Relaxed structures: CsNa2H2F

Films of CsNa2H2F with (010) faces were cut to different thicknesses. Each has the bulk's composition, and bare surfaces. Indices refer to the conventional cell of the ordered crystal (Immm). The in-plane lattice was held at the bulk's, and all atoms relaxed.

CsNa2H2F (Immm), relaxed in PBEsol:
{"group": "Immm", "cell": {"a": 4.02, "b": 4.609, "c": 11.861}, "sites": [["Cs", "2a", 0, 0, 0], ["F", "2c", 0, 0, 0.5], ["H", "4j", 0, 0.5, 0.2838], ["Na", "4i", 0, 0, 0.3121]]}

CsNa2H2F (Immm), relaxed in r2SCAN+rVV10:
{"group": "Immm", "cell": {"a": 4.116, "b": 4.548, "c": 11.662}, "sites": [["Cs", "2a", 0, 0, 0], ["F", "2c", 0, 0, 0.5], ["H", "4j", 0, 0.5, 0.2748], ["Na", "4i", 0, 0, 0.3113]]}

The (010) surface of CsNa2H2F (Immm), 4.6 Å film, relaxed in HSE06:
12
Lattice="11.8713 0 0 0 4.1261 0 0 0 15.3032" pbc="T T F"
H 3.206 0 6.368
H 8.666 0 6.368
Cs 5.936 2.063 6.391
Na 2.134 2.063 6.59
Na 9.738 2.063 6.59
F 0 2.063 6.991
F 5.936 0 8.312
Na 3.802 0 8.713
Na 8.069 0 8.713
Cs 0 0 8.912
H 2.73 2.063 8.935
H 9.141 2.063 8.935

The (010) surface of CsNa2H2F (Immm), 4.6 Å film, relaxed in PBEsol:
12
Lattice="11.8585 0 0 0 4.0215 0 0 0 15.3032" pbc="T T F"
H 3.262 0 6.376
H 8.597 0 6.376
Cs 5.929 2.011 6.428
Na 2.145 2.011 6.569
Na 9.713 2.011 6.569
F 0 2.011 6.955
F 5.929 0 8.348
Na 3.784 0 8.734
Na 8.075 0 8.734
Cs 0 0 8.875
H 2.668 2.011 8.927
H 9.191 2.011 8.927

The (010) surface of CsNa2H2F (Immm), 4.6 Å film, relaxed in r2SCAN:
12
Lattice="11.7494 0 0 0 4.1458 0 0 0 15.3032" pbc="T T F"
H 3.161 0 6.381
H 8.588 0 6.381
Cs 5.875 2.073 6.418
Na 2.12 2.073 6.585
Na 9.63 2.073 6.585
F 0 2.073 6.982
F 5.875 0 8.321
Na 3.755 0 8.719
Na 7.995 0 8.719
Cs 0 0 8.886
H 2.713 2.073 8.922
H 9.036 2.073 8.922

The (010) surface of CsNa2H2F (Immm), 4.6 Å film, relaxed in r2SCAN+rVV10:
12
Lattice="11.6628 0 0 0 4.1159 0 0 0 15.3032" pbc="T T F"
H 3.153 0 6.382
H 8.51 0 6.382
Cs 5.831 2.058 6.433
Na 2.113 2.058 6.571
Na 9.55 2.058 6.571
F 0 2.058 6.963
F 5.831 0 8.34
Na 3.719 0 8.732
Na 7.944 0 8.732
Cs 0 0 8.871
H 2.679 2.058 8.921
H 8.984 2.058 8.921

The (010) surface of CsNa2H2F (Immm), 6.9 Å film, relaxed in HSE06:
18
Lattice="11.8713 0 0 0 4.1261 0 0 0 17.6064" pbc="T T F"
H 3.368 0 6.378
H 8.503 0 6.378
Na 2.151 2.063 6.503
Na 9.72 2.063 6.503
Cs 5.936 2.063 6.593
F 0 2.063 6.73
Cs 0 0 8.803
Na 3.685 0 8.803
F 5.936 0 8.803
Na 8.186 0 8.803
H 2.821 2.063 8.803
H 9.05 2.063 8.803
F 0 2.063 10.876
Cs 5.936 2.063 11.013
Na 2.151 2.063 11.104
Na 9.72 2.063 11.104
H 3.368 0 11.228
H 8.503 0 11.228

The (010) surface of CsNa2H2F (Immm), 6.9 Å film, relaxed in PBEsol:
18
Lattice="11.8585 0 0 0 4.0215 0 0 0 17.6064" pbc="T T F"
H 3.412 0 6.392
H 8.446 0 6.392
Na 2.153 2.011 6.496
Na 9.706 2.011 6.496
Cs 5.929 2.011 6.625
F 0 2.011 6.726
Cs 0 0 8.803
Na 3.669 0 8.803
F 5.929 0 8.803
Na 8.19 0 8.803
H 2.748 2.011 8.803
H 9.11 2.011 8.803
F 0 2.011 10.88
Cs 5.929 2.011 10.981
Na 2.153 2.011 11.111
Na 9.706 2.011 11.111
H 3.412 0 11.214
H 8.446 0 11.214

The (010) surface of CsNa2H2F (Immm), 6.9 Å film, relaxed in r2SCAN:
18
Lattice="11.7494 0 0 0 4.1458 0 0 0 17.6064" pbc="T T F"
H 3.313 0 6.398
H 8.436 0 6.398
Na 2.136 2.073 6.513
Na 9.614 2.073 6.513
Cs 5.875 2.073 6.637
F 0 2.073 6.756
Cs 0 0 8.803
Na 3.641 0 8.803
F 5.875 0 8.803
Na 8.109 0 8.803
H 2.834 2.073 8.803
H 8.915 2.073 8.803
F 0 2.073 10.85
Cs 5.875 2.073 10.969
Na 2.136 2.073 11.094
Na 9.614 2.073 11.094
H 3.313 0 11.208
H 8.436 0 11.208

The (010) surface of CsNa2H2F (Immm), 6.9 Å film, relaxed in r2SCAN+rVV10:
18
Lattice="11.6628 0 0 0 4.1159 0 0 0 17.6064" pbc="T T F"
H 3.296 0 6.402
H 8.367 0 6.402
Na 2.126 2.058 6.507
Na 9.537 2.058 6.507
Cs 5.831 2.058 6.654
F 0 2.058 6.756
Cs 0 0 8.803
Na 3.607 0 8.803
F 5.831 0 8.803
Na 8.056 0 8.803
H 2.806 2.058 8.803
H 8.856 2.058 8.803
F 0 2.058 10.85
Cs 5.831 2.058 10.952
Na 2.126 2.058 11.1
Na 9.537 2.058 11.1
H 3.296 0 11.204
H 8.367 0 11.204

The (010) surface of CsNa2H2F (Immm), 9.2 Å film, relaxed in HSE06:
24
Lattice="11.8713 0 0 0 4.1261 0 0 0 19.9096" pbc="T T F"
H 3.328 0 6.357
H 8.543 0 6.357
Na 2.147 2.063 6.499
Na 9.724 2.063 6.499
Cs 5.936 2.063 6.562
F 0 2.063 6.795
F 5.936 0 8.679
Cs 0 0 8.815
Na 3.691 0 8.776
Na 8.18 0 8.776
H 2.729 2.063 8.791
H 9.142 2.063 8.791
H 3.206 0 11.119
H 8.665 0 11.119
Na 2.244 2.063 11.134
Cs 5.936 2.063 11.094
Na 9.627 2.063 11.134
F 0 2.063 11.23
F 5.936 0 13.115
Cs 0 0 13.347
Na 3.788 0 13.411
Na 8.083 0 13.411
H 2.608 2.063 13.553
H 9.264 2.063 13.553

The (010) surface of CsNa2H2F (Immm), 9.2 Å film, relaxed in PBEsol:
24
Lattice="11.8585 0 0 0 4.0215 0 0 0 19.9096" pbc="T T F"
H 3.371 0 6.375
H 8.488 0 6.375
Na 2.15 2.011 6.495
Na 9.708 2.011 6.495
Cs 5.929 2.011 6.595
F 0 2.011 6.797
F 5.929 0 8.679
Cs 0 0 8.817
Na 3.683 0 8.782
Na 8.176 0 8.782
H 2.65 2.011 8.796
H 9.209 2.011 8.796
H 3.279 0 11.113
H 8.579 0 11.113
Na 2.247 2.011 11.128
Cs 5.929 2.011 11.092
Na 9.612 2.011 11.128
F 0 2.011 11.23
F 5.929 0 13.113
Cs 0 0 13.315
Na 3.779 0 13.414
Na 8.079 0 13.414
H 2.558 2.011 13.534
H 9.3 2.011 13.534

The (010) surface of CsNa2H2F (Immm), 9.2 Å film, relaxed in r2SCAN:
24
Lattice="11.7494 0 0 0 4.1458 0 0 0 19.9096" pbc="T T F"
H 3.276 0 6.388
H 8.473 0 6.388
Na 2.13 2.073 6.524
Na 9.619 2.073 6.524
Cs 5.875 2.073 6.622
F 0 2.073 6.847
F 5.875 0 8.711
Cs 0 0 8.847
Na 3.649 0 8.789
Na 8.101 0 8.789
H 2.752 2.073 8.799
H 8.997 2.073 8.799
H 3.123 0 11.111
H 8.627 0 11.111
Na 2.226 2.073 11.121
Cs 5.875 2.073 11.062
Na 9.523 2.073 11.121
F 0 2.073 11.199
F 5.875 0 13.062
Cs 0 0 13.288
Na 3.745 0 13.386
Na 8.005 0 13.386
H 2.598 2.073 13.522
H 9.151 2.073 13.522

The (010) surface of CsNa2H2F (Immm), 9.2 Å film, relaxed in r2SCAN+rVV10:
24
Lattice="11.6628 0 0 0 4.1159 0 0 0 19.9096" pbc="T T F"
H 3.263 0 6.398
H 8.4 0 6.398
Na 2.12 2.058 6.524
Na 9.543 2.058 6.524
Cs 5.831 2.058 6.649
F 0 2.058 6.854
F 5.831 0 8.728
Na 3.617 0 8.795
Na 8.046 0 8.795
H 2.727 2.058 8.802
H 8.936 2.058 8.802
Cs 0 0 8.858
H 3.105 0 11.108
H 8.558 0 11.108
Na 2.215 2.058 11.115
Cs 5.831 2.058 11.052
Na 9.448 2.058 11.115
F 0 2.058 11.181
F 5.831 0 13.055
Cs 0 0 13.261
Na 3.711 0 13.386
Na 7.951 0 13.386
H 2.569 2.058 13.512
H 9.094 2.058 13.512

The (010) surface of CsNa2H2F (Immm), 11.5 Å film, relaxed in HSE06:
30
Lattice="11.8713 0 0 0 4.1261 0 0 0 22.2128" pbc="T T F"
H 3.347 0 6.352
H 8.524 0 6.352
Na 2.148 2.063 6.487
Na 9.723 2.063 6.487
Cs 5.936 2.063 6.574
F 0 2.063 6.763
F 5.936 0 8.725
Cs 0 0 8.803
Na 3.695 0 8.768
Na 8.177 0 8.768
H 2.746 2.063 8.778
H 9.125 2.063 8.778
H 3.327 0 11.106
H 8.545 0 11.106
F 0 2.063 11.106
Na 2.241 2.063 11.106
Cs 5.936 2.063 11.106
Na 9.631 2.063 11.106
Cs 0 0 13.41
Na 3.695 0 13.445
Na 8.177 0 13.445
H 2.746 2.063 13.435
H 9.125 2.063 13.435
F 5.936 0 13.488
F 0 2.063 15.45
Cs 5.936 2.063 15.639
Na 2.148 2.063 15.725
Na 9.723 2.063 15.725
H 3.347 0 15.861
H 8.524 0 15.861

The (010) surface of CsNa2H2F (Immm), 11.5 Å film, relaxed in PBEsol:
30
Lattice="11.8585 0 0 0 4.0215 0 0 0 22.2128" pbc="T T F"
H 3.391 0 6.379
H 8.468 0 6.379
Na 2.151 2.011 6.492
Na 9.708 2.011 6.492
Cs 5.929 2.011 6.619
F 0 2.011 6.771
F 5.929 0 8.74
Cs 0 0 8.813
Na 3.684 0 8.78
Na 8.175 0 8.78
H 2.672 2.011 8.79
H 9.187 2.011 8.79
H 3.395 0 11.106
H 8.464 0 11.106
F 0 2.011 11.106
Na 2.235 2.011 11.106
Cs 5.929 2.011 11.106
Na 9.624 2.011 11.106
Cs 0 0 13.4
Na 3.684 0 13.433
Na 8.175 0 13.433
H 2.672 2.011 13.423
H 9.187 2.011 13.423
F 5.929 0 13.473
F 0 2.011 15.442
Cs 5.929 2.011 15.593
Na 2.151 2.011 15.721
Na 9.708 2.011 15.721
H 3.391 0 15.834
H 8.468 0 15.834

The (010) surface of CsNa2H2F (Immm), 11.5 Å film, relaxed in r2SCAN:
30
Lattice="11.7494 0 0 0 4.1458 0 0 0 22.2128" pbc="T T F"
H 3.297 0 6.397
H 8.453 0 6.397
Na 2.132 2.073 6.524
Na 9.617 2.073 6.524
Cs 5.875 2.073 6.657
F 0 2.073 6.826
Cs 0 0 8.843
Na 3.65 0 8.794
F 5.875 0 8.78
Na 8.099 0 8.794
H 2.764 2.073 8.796
H 8.986 2.073 8.796
H 3.235 0 11.106
H 8.514 0 11.106
F 0 2.073 11.106
Na 2.221 2.073 11.106
Cs 5.875 2.073 11.106
Na 9.529 2.073 11.106
Cs 0 0 13.37
Na 3.65 0 13.418
F 5.875 0 13.433
Na 8.099 0 13.418
H 2.764 2.073 13.416
H 8.986 2.073 13.416
F 0 2.073 15.387
Cs 5.875 2.073 15.556
Na 2.132 2.073 15.689
Na 9.617 2.073 15.689
H 3.297 0 15.816
H 8.453 0 15.816

The (010) surface of CsNa2H2F (Immm), 11.5 Å film, relaxed in r2SCAN+rVV10:
30
Lattice="11.6628 0 0 0 4.1159 0 0 0 22.2128" pbc="T T F"
H 3.282 0 6.413
H 8.381 0 6.413
Na 2.122 2.058 6.53
Na 9.541 2.058 6.53
Cs 5.831 2.058 6.694
F 0 2.058 6.842
Na 3.618 0 8.806
F 5.831 0 8.806
Na 8.045 0 8.806
H 2.739 2.058 8.805
H 8.924 2.058 8.805
Cs 0 0 8.862
H 3.208 0 11.106
H 8.455 0 11.106
F 0 2.058 11.106
Na 2.207 2.058 11.106
Cs 5.831 2.058 11.106
Na 9.455 2.058 11.106
Cs 0 0 13.351
Na 3.618 0 13.406
F 5.831 0 13.407
Na 8.045 0 13.406
H 2.739 2.058 13.407
H 8.924 2.058 13.407
F 0 2.058 15.371
Cs 5.831 2.058 15.518
Na 2.122 2.058 15.682
Na 9.541 2.058 15.682
H 3.282 0 15.799
H 8.381 0 15.799
